Relaxed structures from a DFT study of an O vacancy near the interface of amorphous SiO2 on amorphous InGaZnO4 (model 2)

They can include metastable forms and reference structures, such as a clean host or a free molecule. Learned potentials proposed many of the starting structures, and made any amorphous part.

A reaction's end (Ga20H2In20O149Si35Zn20, charge +2), relaxed in r2SCAN:
246
Lattice="11 0 0 0 11 0 0 0 26.7144" pbc="T T T"
In 0.04 8.984 0.012
O 7.001 1.427 0.132
In 8.416 5.798 0.062
Zn 9.03 1.115 0.201
O 3.549 9.023 0.174
O 7.282 3.932 0.498
Zn 10.714 3.489 0.608
O 6.72 6.898 0.745
Zn 5.878 0.152 0.928
O 6.8 9.469 0.9
O 9.762 10.483 0.918
Ga 2.567 10.483 1.11
Zn 2.701 7.519 1.243
O 9.788 7.723 1.236
Zn 2.355 2.543 1.661
O 3.985 6.192 1.709
O 4.238 0.045 1.815
O 9.564 2.353 1.821
O 1.462 9.148 1.831
O 1.002 4.058 2.023
O 9.076 5.303 2.087
O 1.619 0.833 2.164
In 8.545 9.143 2.166
Zn 10.773 6.47 2.294
Zn 10.61 0.658 2.369
In 7.91 3.453 2.527
In 5.747 6.63 2.596
O 3.511 3.262 2.952
O 1.527 6.787 2.961
In 2.882 5.196 3.213
O 6.625 1.995 3.298
O 7.499 7.632 3.428
O 9.051 10.75 3.439
Ga 4.586 10.273 3.49
Ga 1.671 8.548 3.636
O 6.786 5.049 3.683
O 3.574 8.756 3.735
In 0.077 3.514 3.787
Ga 8.52 5.98 3.815
O 6.391 10.203 3.782
Zn 4.839 2.371 3.998
Ga 7.525 0.632 4.149
Zn 1.946 0.767 4.196
O 0.21 1.583 4.388
O 9.165 4.029 4.389
O 4.473 6.253 4.436
O 10.103 6.713 4.394
O 3.871 0.618 4.541
O 0.939 9.966 4.641
O 1.56 4.577 5.12
Zn 6.893 8.658 5.073
Zn 10.091 0.005 5.152
Ga 5.744 5.108 5.358
O 4.549 3.65 5.506
O 1.855 7.736 5.547
Ga 3.779 7.705 5.472
O 8.543 1.261 5.579
In 0.319 6.278 6.031
O 5.081 9.011 5.995
O 8.404 9.503 5.965
O 6.69 6.705 6.132
Ga 2.822 3.579 6.153
In 8.97 3.198 6.326
O 2.445 1.762 6.443
Ga 1.145 9.421 6.458
In 4.245 0.111 6.604
O 6.062 1.037 6.624
O 6.971 4.167 6.551
O 10.977 10.889 6.99
O 9.567 5.304 7.081
O 4.048 6.652 7.075
Zn 7.779 0.305 7.178
Ga 0.84 1.463 7.347
O 10.85 2.993 7.337
Ga 7.753 5.764 7.324
O 2.728 9.795 7.298
O 10.932 8.241 7.421
Ga 9.123 8.764 7.431
Zn 5.614 7.769 7.507
Zn 6.226 2.652 7.666
O 3.004 4.029 7.943
O 8.181 2.27 8.138
O 1.17 6.041 8.149
O 8.229 7.425 8.334
Ga 3.079 5.873 8.393
Zn 10.982 4.541 8.484
O 8.531 10.138 8.6
O 4.226 0.608 8.783
Zn 3.191 2.326 8.854
O 1.44 1.376 9.105
O 7.248 5.252 9.119
O 5.465 8.736 9.112
Ga 0.757 7.728 9.181
In 3.519 9.62 9.239
Zn 10.201 10.538 9.515
O 5.787 2.895 9.603
O 2.659 7.615 9.602
Ga 8.797 2.874 9.699
Ga 8.759 6.269 9.792
O 4.226 5.658 9.912
O 0.831 9.568 9.869
O 9.634 4.504 10.038
Ga 5.757 4.677 10.035
In 7.226 9.112 10.101
O 10.393 7.114 10.24
O 9.863 1.431 10.315
Ga 0.663 1.964 10.612
H 6.862 2.647 10.737
In 4.924 1.094 10.794
O 3.442 2.525 10.819
O 0.985 3.758 10.927
O 6.609 10.946 11.003
O 7.854 7.209 11.137
Ga 3.654 7.018 11.203
O 9.098 9.7 11.201
O 7.714 2.653 11.286
O 3.634 10.399 11.265
Ga 2.671 3.856 11.717
H 6.053 4.896 11.677
In 8.406 0.569 11.796
In 1.566 10.066 11.771
Zn 10.584 4.72 11.869
O 5.171 7.787 12.058
O 0.832 1.025 12.166
In 9.659 7.952 12.218
O 3.002 5.596 12.294
O 2.556 8.163 12.332
In 6.7 6.5 12.769
O 10.677 6.273 12.909
Zn 7.109 3.238 13.221
In 4.183 9.376 13.163
O 5.673 2.094 13.306
Zn 1.364 6.971 13.27
O 0.2 9.059 13.292
O 8.097 4.885 13.427
O 2.533 3.354 13.478
O 10.319 3.529 13.607
O 8.812 0.863 13.726
O 8.147 7.673 13.792
In 0.882 2.1 13.949
O 2.329 10.432 13.86
O 5.461 10.598 14.11
In 3.396 5.008 14.338
O 5.278 6.093 14.4
Si 9.201 4.282 14.528
Si 0.982 9.837 14.505
Si 5.395 1.118 14.606
O 0.011 0.084 14.935
Si 9.355 0.108 15.025
O 2.084 6.451 15.133
O 8.143 3.211 15.216
O 3.951 1.509 15.252
Si 8.085 8.204 15.32
O 8.754 9.654 15.284
O 3.941 8.191 15.401
Si 5.228 7.178 15.642
O 6.505 8.123 15.719
O 6.465 1.398 15.821
O 1.494 2.504 15.81
O 9.801 5.123 15.767
O 1.312 8.872 15.75
Si 2.451 7.765 16.04
Si 3.027 2.406 16.202
O 3.761 3.976 16.206
O 9.06 0.995 16.323
Si 7.846 2.046 16.339
O 8.853 7.38 16.458
O 4.925 6.254 16.921
Si 9.314 5.969 17.085
Si 4.516 4.781 17.463
O 2.618 7.627 17.613
O 3.092 1.953 17.728
O 7.907 2.609 17.839
O 8.079 5.24 17.832
O 5.81 3.972 17.877
O 10.465 6.227 18.174
O 0.69 0.809 18.461
Si 7.315 3.965 18.474
O 3.518 4.895 18.689
Si 1.952 1.796 18.862
Si 2.567 7.975 19.207
O 1.35 3.225 19.302
O 9.815 9.806 19.291
O 2.965 9.509 19.483
Si 10.806 0.071 19.621
Si 10.818 6.592 19.729
O 1.1 7.566 19.71
O 2.828 1.121 20.047
O 3.611 7.087 20.043
O 7.341 3.937 20.076
Si 3.74 5.494 20.199
O 9.881 1.16 20.408
O 0.092 5.196 20.514
O 9.667 7.462 20.473
Si 9.248 9.018 20.642
Si 2.516 10.629 20.58
Si 1.212 4.032 20.701
O 5.216 5.252 20.727
O 0.919 10.51 20.671
O 7.658 9.068 20.995
O 2.606 4.78 21.088
Si 6.47 4.465 21.352
O 0.926 2.902 21.82
Si 9.348 0.61 21.85
O 9.782 9.999 21.876
O 7.727 0.554 21.95
O 3.156 10.476 22.024
O 5.868 3.24 22.213
O 7.339 5.466 22.239
Si 7.204 10.02 22.262
O 5.616 9.862 22.356
O 10.007 1.526 23.002
Si 4.376 10.615 23.05
Si 0.435 2.271 23.215
O 4.862 1.112 23.383
O 9.621 4.989 23.414
O 8.792 7.402 23.355
Si 8.252 5.873 23.51
Si 5.317 2.636 23.59
O 7.82 9.73 23.745
O 1.377 1.213 24.033
O 3.97 3.381 24.17
O 0.467 3.473 24.281
O 0.944 6.003 24.292
Si 8.865 8.656 24.377
O 3.879 9.942 24.425
Si 10.777 4.897 24.514
O 6.48 2.815 24.72
O 3.217 7.355 24.804
O 10.317 9.143 24.811
O 7.544 5.629 24.913
Si 2.073 6.363 25.391
O 5.585 8.311 25.442
Si 4.004 8.657 25.382
Si 1.228 1.251 25.659
Si 3.49 3.522 25.704
O 8.171 8.166 25.799
O 2.775 4.954 25.92
O 10.241 4.912 26.07
O 10.811 1.804 26.229
O 2.405 2.353 26.254
Si 6.395 2.894 26.34
O 1.565 10.793 26.273
Si 6.736 8.237 26.537
O 1.331 7.129 26.612
O 4.791 3.167 26.653

A reaction's end (Ga20H2In20O149Si35Zn20, charge +2), relaxed in r2SCAN:
246
Lattice="11 0 0 0 11 0 0 0 26.7144" pbc="T T T"
In 10.969 9.008 0.032
In 8.396 5.762 0.075
O 3.523 9.026 0.144
Zn 9.009 1.14 0.203
O 6.976 1.439 0.168
Zn 10.73 3.49 0.577
O 7.239 3.933 0.551
O 6.715 6.883 0.741
Zn 5.854 0.13 0.897
O 6.756 9.449 0.897
O 9.709 10.523 0.979
Ga 2.53 10.483 1.056
Zn 2.656 7.535 1.207
O 9.719 7.787 1.282
Zn 2.358 2.53 1.652
O 3.946 6.215 1.686
O 4.2 0.052 1.766
O 9.572 2.394 1.823
O 1.429 9.152 1.795
O 1.028 4.066 1.981
O 1.583 0.83 2.103
O 9.083 5.301 2.097
In 8.466 9.209 2.233
Zn 10.71 6.524 2.298
Zn 10.545 0.684 2.404
In 7.892 3.412 2.574
In 5.716 6.632 2.569
O 1.466 6.8 2.943
O 3.463 3.264 2.997
In 2.815 5.206 3.148
O 6.607 2 3.402
O 7.456 7.622 3.444
Ga 4.545 10.244 3.415
O 6.756 5.052 3.649
Ga 1.605 8.559 3.605
O 8.935 10.777 3.553
In 0.038 3.56 3.72
O 3.511 8.742 3.709
O 6.339 10.163 3.74
Ga 8.494 5.975 3.81
Zn 4.802 2.366 3.983
Zn 1.916 0.745 4.099
O 0.235 1.633 4.32
Ga 7.357 0.627 4.414
O 9.154 4.027 4.41
O 4.42 6.224 4.416
O 10.04 6.734 4.444
O 3.811 0.598 4.472
O 0.896 9.98 4.594
Zn 10.125 0.111 5.119
O 1.526 4.61 5.079
Zn 6.867 8.659 5.073
Ga 5.736 5.134 5.31
Ga 3.691 7.683 5.428
O 1.766 7.753 5.542
O 4.598 3.622 5.595
O 8.629 1.282 5.667
O 5.017 8.967 5.953
Ga 2.788 3.669 6.124
In 0.256 6.289 6.076
O 6.644 6.714 6.137
O 6.169 0.865 6.177
O 8.216 9.495 6.188
In 9.07 3.179 6.395
O 7.065 4.217 6.432
Ga 1.071 9.445 6.437
O 2.527 1.833 6.533
In 4.284 10.98 6.454
O 10.998 10.953 6.921
O 3.944 6.691 7.044
Zn 6.151 2.609 7.061
O 9.573 5.235 7.114
Ga 7.783 5.761 7.245
Zn 7.845 0.309 7.283
O 2.661 9.841 7.265
Ga 0.904 1.431 7.441
O 10.89 2.95 7.464
Zn 5.547 7.754 7.463
O 10.834 8.317 7.461
Ga 9.013 8.757 7.62
O 2.815 4.165 7.907
O 8.011 2.242 8.12
O 1.022 6.125 8.195
Ga 2.91 6.001 8.363
O 8.224 7.216 8.396
Zn 3.33 2.286 8.456
O 4.456 0.433 8.553
Zn 0.034 4.486 8.614
O 5.251 2.843 8.736
O 8.352 10.027 8.842
O 5.415 8.561 9.142
O 1.694 1.45 9.152
O 6.733 5.282 9.183
Ga 0.659 7.892 9.217
In 3.547 9.636 9.173
H 6.436 6.176 9.418
O 2.553 7.76 9.565
Ga 8.544 2.684 9.799
Ga 5.175 4.307 9.794
O 4.066 5.756 9.868
Ga 8.867 6.217 9.881
O 0.517 9.657 10.021
O 9.431 4.423 10.084
Zn 9.791 10.565 10.074
O 9.909 1.523 10.224
O 10.368 7.193 10.303
In 5.149 1.271 10.383
In 7.01 8.965 10.388
Ga 0.644 2.026 10.521
O 1.058 3.844 10.817
O 4.22 3.152 10.997
O 7.233 2.286 11.07
O 3.531 10.685 11.05
Ga 3.703 7.126 11.175
O 7.862 7.069 11.177
O 6.103 10.671 11.305
O 8.691 9.757 11.59
Ga 2.728 4.003 11.666
In 1.583 10.185 11.726
O 5.325 7.889 11.924
Zn 10.616 4.695 11.96
H 5.973 4.863 11.951
O 0.965 1.172 12.097
O 3.011 5.748 12.304
In 9.667 8.003 12.315
O 2.725 8.347 12.258
In 7.556 0.477 12.502
Zn 6.828 3.516 12.609
O 10.804 6.344 12.846
In 4.385 9.695 12.815
In 6.711 6.443 12.853
Zn 1.48 7.119 13.206
O 0.339 9.101 13.296
O 2.571 3.438 13.398
O 6.171 1.982 13.509
O 8.095 4.774 13.478
O 10.346 3.517 13.605
O 9.017 0.803 13.804
O 2.463 10.538 13.792
In 0.934 2.137 13.916
O 8.182 7.603 13.854
O 5.682 10.598 14.13
In 3.407 5.083 14.342
O 5.262 6.225 14.431
Si 1.155 9.908 14.488
Si 9.171 4.156 14.569
Si 5.619 1.098 14.769
O 0.174 0.128 14.965
Si 9.524 0.055 15.116
O 2.147 6.564 15.093
O 4.139 1.568 15.234
O 8.948 9.569 15.281
O 8.296 3.089 15.41
Si 8.169 8.169 15.378
O 4.025 8.276 15.592
O 1.645 2.556 15.736
O 9.823 5.108 15.723
Si 5.29 7.263 15.721
O 6.592 8.183 15.777
O 1.447 8.981 15.764
O 6.602 1.232 16.055
Si 2.522 7.823 16.077
Si 3.16 2.439 16.172
O 3.884 4.009 16.18
O 9.196 0.856 16.465
Si 7.997 1.933 16.498
O 8.885 7.328 16.53
O 5.076 6.263 16.971
Si 9.393 5.902 17.084
Si 4.651 4.782 17.461
O 2.566 7.566 17.647
O 3.159 1.946 17.686
O 5.922 3.928 17.872
O 8.213 5.141 17.885
O 8.009 2.499 18.001
O 10.566 6.192 18.151
O 0.74 0.792 18.415
Si 7.409 3.897 18.528
O 3.615 4.857 18.663
Si 2.005 1.78 18.81
Si 2.574 7.944 19.23
O 1.389 3.203 19.258
O 9.859 9.783 19.251
O 2.988 9.477 19.493
Si 10.841 0.061 19.572
Si 10.847 6.562 19.719
O 1.122 7.545 19.784
O 2.877 1.102 19.995
O 3.642 7.056 20.034
O 7.383 3.92 20.133
Si 3.775 5.463 20.173
O 9.901 1.143 20.352
O 9.669 7.433 20.426
O 0.102 5.157 20.501
Si 9.27 8.997 20.595
O 0.943 10.525 20.644
Si 2.541 10.627 20.558
Si 1.235 4.002 20.66
O 5.236 5.225 20.736
O 7.676 9.053 20.948
O 2.627 4.751 21.045
Si 6.485 4.457 21.378
Si 9.365 0.594 21.792
O 0.956 2.873 21.783
O 9.796 9.982 21.832
O 7.744 0.541 21.893
O 3.163 10.512 22.015
O 5.889 3.234 22.247
Si 7.214 10.012 22.205
O 7.311 5.495 22.264
O 5.622 9.874 22.297
O 10.011 1.515 22.948
Si 4.395 10.614 23.028
Si 0.437 2.26 23.173
O 4.891 1.098 23.413
O 9.588 4.964 23.406
O 8.818 7.395 23.373
Si 8.242 5.879 23.522
Si 5.321 2.629 23.612
O 7.806 9.719 23.699
O 1.366 1.207 24.011
O 3.962 3.367 24.175
O 0.455 3.464 24.241
O 0.911 5.997 24.274
Si 8.85 8.671 24.368
O 3.898 9.913 24.391
Si 10.755 4.88 24.491
O 6.465 2.827 24.761
O 3.183 7.343 24.796
O 10.284 9.195 24.825
O 7.535 5.637 24.928
Si 2.031 6.359 25.381
O 5.563 8.268 25.443
Si 3.99 8.637 25.359
Si 1.194 1.247 25.632
Si 3.458 3.518 25.698
O 8.153 8.186 25.789
O 2.734 4.947 25.91
O 10.222 4.897 26.051
O 10.778 1.804 26.202
O 2.375 2.344 26.24
O 1.518 10.782 26.235
Si 6.359 2.902 26.376
Si 6.725 8.22 26.529
O 1.279 7.126 26.597
O 4.749 3.171 26.673

A reaction's end (Ga20H2In20O149Si35Zn20, charge +2), relaxed in r2SCAN:
246
Lattice="11 0 0 0 11 0 0 0 26.7144" pbc="T T T"
In 10.99 9.031 0.025
In 8.394 5.76 0.054
Zn 9.008 1.157 0.206
O 6.971 1.442 0.196
O 3.547 9.054 0.153
O 7.242 3.941 0.547
Zn 10.725 3.507 0.583
O 6.728 6.898 0.72
O 6.785 9.466 0.89
Zn 5.86 0.131 0.951
O 9.729 10.543 0.962
Ga 2.542 10.505 1.075
Zn 2.673 7.561 1.217
O 9.751 7.814 1.274
Zn 2.346 2.555 1.656
O 3.961 6.241 1.692
O 4.199 0.075 1.81
O 9.565 2.408 1.812
O 1.454 9.167 1.811
O 1.023 4.089 1.983
O 1.58 0.852 2.111
O 9.096 5.328 2.066
In 8.5 9.23 2.223
Zn 10.742 6.532 2.265
Zn 10.542 0.711 2.406
In 7.901 3.441 2.576
In 5.732 6.685 2.554
O 3.466 3.289 2.986
O 1.486 6.811 2.955
In 2.845 5.234 3.172
O 6.603 2.036 3.414
O 7.471 7.666 3.425
Ga 4.543 10.281 3.473
O 8.951 10.819 3.526
O 6.77 5.095 3.607
Ga 1.631 8.568 3.622
In 0.07 3.577 3.741
O 3.536 8.761 3.728
O 6.345 10.199 3.733
Ga 8.514 6.019 3.775
Zn 4.789 2.381 3.974
Zn 1.908 0.752 4.104
O 0.236 1.648 4.337
Ga 7.368 0.651 4.402
O 9.18 4.08 4.384
O 4.44 6.263 4.421
O 10.059 6.786 4.405
O 3.795 0.627 4.527
O 0.922 9.986 4.616
Zn 10.106 0.116 5.133
O 1.55 4.622 5.101
Zn 6.884 8.708 5.073
Ga 5.764 5.176 5.275
Ga 3.735 7.721 5.454
O 8.623 1.345 5.635
O 4.587 3.662 5.588
O 1.814 7.762 5.554
In 0.272 6.33 6.036
O 5.032 9.021 5.987
O 6.681 6.774 6.087
O 8.28 9.604 6.095
O 6.152 0.869 6.197
Ga 2.794 3.668 6.177
O 7.078 4.262 6.343
In 9.051 3.246 6.369
In 4.237 0.054 6.549
Ga 1.11 9.469 6.459
O 2.534 1.856 6.622
Zn 6.077 2.671 6.909
O 0.014 10.974 6.918
O 9.607 5.323 7.079
O 4.017 6.694 7.069
Ga 7.813 5.846 7.222
Zn 7.85 0.418 7.276
O 2.685 9.778 7.35
O 10.874 8.342 7.436
Ga 0.88 1.474 7.457
O 10.863 2.995 7.453
Zn 5.625 7.772 7.468
Ga 9.086 8.876 7.526
O 2.72 4.224 7.951
O 8.03 2.301 8.099
O 1.04 6.186 8.194
Ga 2.946 6.03 8.348
O 8.24 7.441 8.342
O 4.335 0.475 8.649
O 5.214 2.913 8.597
Zn 10.996 4.556 8.578
Zn 3.204 2.453 8.737
O 8.454 10.149 8.769
O 7.258 5.272 8.947
O 5.435 8.577 9.144
O 1.531 1.446 9.21
Ga 0.612 7.816 9.216
In 3.593 9.6 9.251
Ga 5.924 4.254 9.564
O 2.675 7.549 9.665
Ga 8.546 2.824 9.75
Ga 8.716 6.212 9.799
O 4.438 5.5 9.885
O 0.538 9.571 10.024
O 9.526 4.443 10.106
Zn 9.823 10.591 10.088
H 3.95 4.724 10.234
In 7.145 9.002 10.165
In 5.204 1.377 10.322
O 10.302 7.115 10.287
O 9.718 1.548 10.418
Ga 0.5 1.996 10.599
O 3.831 2.935 10.729
O 6.908 3.039 10.74
O 0.971 3.764 10.957
O 6.415 10.895 10.978
O 7.802 7.082 11.175
O 3.584 10.46 11.199
Ga 3.659 7.068 11.276
O 8.725 9.671 11.557
In 1.567 10.121 11.747
Ga 2.624 3.767 11.775
Zn 10.497 4.664 11.938
O 5.205 7.861 12.038
O 0.935 1.097 12.143
O 3.027 5.571 12.23
H 5.779 4.866 12.279
In 9.624 7.907 12.277
O 2.577 8.185 12.38
In 7.482 0.076 12.673
Zn 6.821 3.558 12.689
In 6.669 6.454 12.838
O 10.702 6.263 12.919
In 4.199 9.492 13.056
Zn 1.363 6.992 13.292
O 0.235 9.096 13.286
O 6.211 1.917 13.397
O 2.616 3.338 13.527
O 8.138 4.774 13.5
O 10.337 3.438 13.639
O 8.934 0.677 13.875
O 8.097 7.663 13.857
O 2.406 10.451 13.878
In 0.902 2.067 13.976
O 5.703 10.573 14.026
In 3.482 5.053 14.304
O 5.266 6.231 14.478
Si 1.058 9.823 14.505
Si 9.19 4.124 14.593
Si 5.633 1.097 14.693
O 0.136 0.067 15.028
O 2.16 6.457 15.116
O 4.162 1.542 15.186
Si 9.493 10.989 15.201
O 8.274 3.086 15.441
Si 8.107 8.132 15.414
O 8.938 9.505 15.431
O 3.96 8.275 15.531
Si 5.248 7.276 15.746
O 1.331 8.836 15.74
O 1.647 2.439 15.791
O 9.879 5.047 15.75
O 6.527 8.226 15.817
O 6.611 1.185 15.979
Si 2.475 7.753 16.068
Si 3.184 2.401 16.16
O 3.898 3.977 16.172
O 9.187 0.85 16.513
Si 7.972 1.908 16.502
O 8.754 7.19 16.518
O 4.997 6.289 16.993
Si 9.414 5.84 17.098
Si 4.635 4.777 17.458
O 2.572 7.562 17.64
O 3.225 1.917 17.681
O 5.95 3.986 17.844
O 7.91 2.416 18.019
O 8.322 5.028 17.957
O 10.592 6.249 18.12
O 0.782 0.775 18.403
Si 7.406 3.848 18.553
O 3.615 4.82 18.671
Si 2.05 1.762 18.795
O 1.427 3.184 19.241
Si 2.594 7.936 19.227
O 9.886 9.779 19.239
O 3.012 9.468 19.483
Si 10.872 0.056 19.561
Si 10.864 6.566 19.704
O 1.148 7.535 19.792
O 2.913 1.089 19.988
O 3.67 7.042 20.009
O 7.357 3.862 20.151
Si 3.782 5.449 20.173
O 9.932 1.144 20.332
O 0.107 5.138 20.449
O 9.689 7.434 20.418
Si 1.245 3.99 20.639
Si 9.29 8.999 20.587
O 0.97 10.518 20.635
Si 2.568 10.617 20.552
O 5.239 5.212 20.741
O 7.697 9.059 20.939
O 2.622 4.758 21.042
Si 6.486 4.446 21.392
Si 9.387 0.601 21.774
O 0.966 2.866 21.766
O 9.819 9.989 21.817
O 7.764 0.548 21.867
O 3.185 10.495 22.008
O 7.336 5.494 22.24
Si 7.236 10.022 22.197
O 5.887 3.241 22.275
O 5.645 9.88 22.3
O 10.025 1.523 22.932
Si 4.41 10.611 23.029
Si 0.451 2.265 23.166
O 4.891 1.099 23.413
O 9.616 4.989 23.388
O 8.823 7.412 23.351
Si 8.261 5.891 23.502
Si 5.319 2.627 23.634
O 7.838 9.741 23.688
O 1.373 1.214 24.014
O 3.961 3.368 24.191
O 0.473 3.479 24.221
O 0.934 6.011 24.281
Si 8.874 8.681 24.355
O 3.899 9.916 24.386
Si 10.774 4.894 24.482
O 6.464 2.815 24.78
O 3.206 7.35 24.818
O 10.312 9.193 24.809
O 7.546 5.642 24.902
Si 2.047 6.371 25.395
O 5.585 8.299 25.436
Si 4.007 8.653 25.369
Si 1.196 1.258 25.636
Si 3.461 3.525 25.714
O 8.174 8.196 25.773
O 2.743 4.956 25.925
O 10.23 4.905 26.037
O 10.779 1.823 26.193
O 2.374 2.355 26.247
O 1.527 10.797 26.247
Si 6.357 2.899 26.395
Si 6.749 8.242 26.519
O 1.294 7.141 26.608
O 4.748 3.176 26.689

A reaction's end (Ga20H2In20O149Si35Zn20, charge +2), relaxed in r2SCAN:
246
Lattice="11 0 0 0 11 0 0 0 26.7144" pbc="T T T"
In 8.387 5.786 0.092
In 10.968 9.018 0.054
Zn 9.016 1.157 0.226
O 6.982 1.455 0.161
O 3.52 9.033 0.163
O 7.248 3.944 0.546
Zn 10.73 3.517 0.596
O 6.694 6.894 0.755
Zn 5.859 0.153 0.898
O 6.755 9.465 0.917
O 9.711 10.536 0.994
Ga 2.531 10.492 1.077
Zn 2.65 7.537 1.222
O 9.714 7.801 1.304
Zn 2.367 2.53 1.679
O 3.935 6.212 1.694
O 4.21 0.061 1.772
O 1.434 9.159 1.816
O 9.577 2.415 1.851
O 1.032 4.061 2.005
O 1.593 0.833 2.131
O 9.072 5.314 2.118
In 8.463 9.222 2.255
Zn 10.551 0.691 2.428
Zn 10.688 6.551 2.351
In 7.882 3.428 2.58
In 5.702 6.63 2.587
O 3.474 3.266 3.02
O 1.462 6.806 2.958
In 2.801 5.202 3.155
O 6.608 2.003 3.407
Ga 4.557 10.249 3.416
O 7.445 7.624 3.456
Ga 1.63 8.561 3.623
O 8.94 10.801 3.555
In 0.011 3.545 3.728
O 6.746 5.046 3.655
O 3.538 8.738 3.718
Ga 8.479 5.975 3.842
O 6.344 10.182 3.783
Zn 4.811 2.369 4.021
Zn 1.918 0.756 4.141
O 0.218 1.619 4.333
Ga 7.373 0.647 4.425
O 9.145 4.045 4.44
O 4.42 6.206 4.422
O 3.821 0.594 4.48
O 10.031 6.744 4.462
O 0.911 9.975 4.617
Zn 10.113 0.085 5.148
O 1.5 4.603 5.084
Zn 6.871 8.651 5.09
Ga 5.731 5.101 5.324
Ga 3.712 7.659 5.446
O 4.574 3.608 5.626
O 1.795 7.743 5.552
O 8.633 1.295 5.689
O 5.034 8.943 5.982
Ga 2.759 3.644 6.11
In 0.257 6.284 6.084
O 6.657 6.676 6.137
O 8.271 9.521 6.114
O 6.161 0.921 6.25
In 9.026 3.199 6.427
O 7.036 4.168 6.436
Ga 1.092 9.429 6.449
In 4.311 10.971 6.447
O 2.486 1.813 6.499
O 3.974 6.624 7.045
O 0.001 10.923 6.953
O 9.556 5.264 7.176
Zn 7.843 0.328 7.281
Zn 6.125 2.639 7.258
Ga 7.735 5.738 7.323
O 2.686 9.835 7.267
Ga 0.893 1.429 7.44
O 10.864 8.273 7.442
O 10.846 2.928 7.491
Zn 5.567 7.687 7.482
Ga 9.052 8.765 7.546
O 2.801 4.104 7.903
O 7.97 2.215 8.203
O 1.073 6.074 8.177
Ga 2.979 5.917 8.385
O 8.171 7.364 8.402
O 4.429 0.522 8.533
Zn 3.348 2.306 8.473
Zn 0.011 4.485 8.617
O 8.412 10.07 8.767
O 5.256 2.977 9.035
O 1.711 1.411 9.145
O 7.201 5.146 9.077
O 5.381 8.578 9.113
Ga 0.672 7.759 9.202
In 3.541 9.627 9.155
O 2.6 7.665 9.565
Ga 8.73 6.095 9.82
Ga 8.597 2.644 9.853
Ga 5.657 4.571 9.884
O 4.171 5.657 9.887
O 0.565 9.529 10.019
Zn 9.896 10.522 9.954
O 9.96 1.456 10.211
O 9.516 4.323 10.185
O 10.329 7.024 10.22
In 7.128 8.854 10.17
In 5.25 1.217 10.338
Ga 0.682 2 10.518
O 1.141 3.813 10.779
O 3.561 10.649 11.02
Ga 3.758 7.094 11.143
O 6.196 10.547 11.129
O 7.335 2.141 11.215
O 7.89 7.041 11.191
O 4.148 2.749 11.444
H 6.117 4.707 11.52
O 8.803 9.657 11.475
Ga 2.732 3.986 11.69
In 1.607 10.16 11.71
Zn 10.639 4.696 11.87
O 5.351 7.868 11.954
O 0.978 1.153 12.107
In 9.751 7.912 12.214
O 2.768 8.316 12.236
O 3.143 5.699 12.301
In 7.67 0.235 12.366
H 4.475 2.651 12.381
Zn 7.02 3.403 12.678
O 10.908 6.305 12.814
In 4.425 9.702 12.757
In 6.769 6.53 12.867
Zn 1.558 7.103 13.212
O 0.357 9.077 13.267
O 2.477 3.491 13.442
O 8.098 4.846 13.399
O 10.33 3.558 13.574
O 5.604 2.68 13.699
O 5.728 0.034 13.767
O 8.93 0.845 13.769
O 8.293 7.624 13.849
O 2.483 10.511 13.766
In 0.897 2.156 13.916
In 3.481 5.044 14.35
O 5.326 6.194 14.399
Si 9.184 4.247 14.522
Si 1.157 9.901 14.451
Si 5.49 1.391 14.687
O 0.145 0.123 14.898
Si 9.495 0.104 15.072
O 2.218 6.558 15.089
O 4.01 1.458 15.343
O 8.268 3.19 15.328
O 8.903 9.636 15.286
Si 8.206 8.199 15.364
O 4.066 8.292 15.529
O 9.8 5.194 15.692
Si 5.31 7.252 15.675
O 6.608 8.184 15.695
O 1.464 8.982 15.733
O 1.554 2.533 15.772
O 6.569 1.375 15.904
Si 2.563 7.844 16.048
Si 3.065 2.425 16.222
O 3.831 3.983 16.202
O 9.173 0.958 16.387
Si 7.965 2.028 16.41
O 8.894 7.399 16.56
O 5.048 6.254 16.917
Si 9.367 5.947 17.084
Si 4.602 4.79 17.459
O 2.626 7.627 17.624
O 3.092 1.994 17.752
O 8.155 5.188 17.838
O 7.976 2.558 17.926
O 5.873 3.95 17.889
O 10.529 6.182 18.171
O 0.69 0.829 18.456
Si 7.374 3.936 18.505
O 3.575 4.915 18.663
Si 1.945 1.818 18.872
Si 2.577 7.987 19.212
O 1.336 3.246 19.305
O 9.807 9.822 19.278
O 2.979 9.521 19.493
Si 10.804 0.083 19.61
Si 10.836 6.599 19.725
O 1.108 7.587 19.718
O 3.62 7.096 20.046
O 2.815 1.138 20.057
O 7.373 3.948 20.11
Si 3.762 5.502 20.181
O 9.883 1.171 20.403
O 9.665 7.47 20.439
O 0.107 5.222 20.545
Si 9.245 9.025 20.626
Si 2.511 10.641 20.582
Si 1.221 4.051 20.707
O 5.234 5.258 20.717
O 0.914 10.512 20.656
O 7.655 9.071 20.985
O 2.631 4.779 21.065
Si 6.478 4.481 21.367
Si 9.347 0.616 21.84
O 0.934 2.925 21.829
O 7.726 0.56 21.939
O 9.777 10.003 21.865
O 3.14 10.501 22.033
O 5.869 3.262 22.236
Si 7.195 10.028 22.246
O 7.316 5.501 22.261
O 5.604 9.888 22.33
O 10 1.538 22.991
Si 4.372 10.633 23.046
Si 0.424 2.288 23.213
O 4.86 1.128 23.395
O 9.587 4.984 23.422
O 8.8 7.41 23.384
Si 8.234 5.889 23.532
Si 5.306 2.654 23.606
O 7.793 9.731 23.736
O 1.362 1.232 24.035
O 3.954 3.395 24.181
O 0.444 3.486 24.287
O 0.91 6.018 24.282
Si 8.84 8.676 24.393
O 3.887 9.947 24.42
Si 10.749 4.908 24.514
O 6.458 2.836 24.75
O 3.184 7.366 24.801
O 10.275 9.197 24.846
O 7.527 5.643 24.936
Si 2.032 6.382 25.387
Si 3.985 8.66 25.376
O 5.562 8.298 25.455
Si 1.199 1.266 25.658
Si 3.459 3.54 25.709
O 8.146 8.183 25.812
O 2.734 4.969 25.917
O 10.217 4.931 26.073
O 10.784 1.824 26.232
O 2.383 2.363 26.258
O 1.521 10.8 26.255
Si 6.364 2.919 26.368
O 1.279 7.15 26.6
Si 6.715 8.235 26.55
O 4.757 3.194 26.672
